Relaxed structures from a DFT study of the reaction CO2* → CO* + O* on Al/Ni-terminated NiAl(110) precovered with 4.3 CO per nm²

They can include metastable forms and reference structures, such as a clean host or a free molecule. Learned potentials proposed many of the starting structures, and made any amorphous part.

A slab (Al32C4Ni32O4), relaxed in rev-vdW-DF2 with the first 32 atoms held:
72
Lattice="9.9787 0 0 -3.3262 9.408 0 0 0 22.5" pbc="T T F"
Ni 0 0 6
Al 2.495 0 6
Ni 4.989 0 6
Al 7.484 0 6
Al -0.832 2.352 6
Ni 1.663 2.352 6
Al 4.158 2.352 6
Ni 6.652 2.352 6
Ni -1.663 4.704 6
Al 0.832 4.704 6
Ni 3.326 4.704 6
Al 5.821 4.704 6
Al -2.495 7.056 6
Ni 0 7.056 6
Al 2.495 7.056 6
Ni 4.989 7.056 6
Al 0.832 1.176 8.037
Ni 3.326 1.176 8.037
Al 5.821 1.176 8.037
Ni 8.316 1.176 8.037
Ni 0 3.528 8.037
Al 2.495 3.528 8.037
Ni 4.989 3.528 8.037
Al 7.484 3.528 8.037
Al -0.832 5.88 8.037
Ni 1.663 5.88 8.037
Al 4.158 5.88 8.037
Ni 6.653 5.88 8.037
Ni -1.663 8.232 8.037
Al 0.832 8.232 8.037
Ni 3.326 8.232 8.037
Al 5.821 8.232 8.037
Ni 0 -0.001 10.009
Ni 6.653 2.351 10.009
Ni 3.327 4.703 10.009
Ni 0.001 7.055 10.007
Al 2.511 0.022 10.063
Ni 4.99 -0.001 10.133
Al 4.143 2.329 10.064
Al -0.815 2.373 10.064
Ni 1.664 2.351 10.134
Ni -1.662 4.704 10.133
Al 0.817 4.68 10.062
Al 5.838 4.725 10.064
Al 7.468 7.033 10.063
Al 2.512 7.077 10.062
Ni 4.99 7.055 10.134
Al 4.143 9.385 10.064
Ni 8.316 1.175 11.937
Ni 4.991 3.526 11.937
Ni 1.666 5.878 11.934
Ni -1.663 8.231 11.935
Al 0.797 1.129 12.11
Al 5.856 1.221 12.111
Al 7.452 3.478 12.109
Al 2.531 3.573 12.111
Al 4.128 5.83 12.109
Al -0.796 5.928 12.106
Al 0.799 8.182 12.106
Al 5.855 8.278 12.111
Ni 3.327 1.173 12.216
Ni 0.001 3.529 12.216
Ni 6.656 5.878 12.216
Ni 3.327 8.229 12.216
C 3.317 1.139 13.981
C 0.009 3.551 13.981
C 6.683 5.88 13.981
C 3.311 8.2 13.981
O 3.311 1.115 15.136
O 0.014 3.568 15.136
O 6.702 5.88 15.136
O 3.299 8.18 15.136
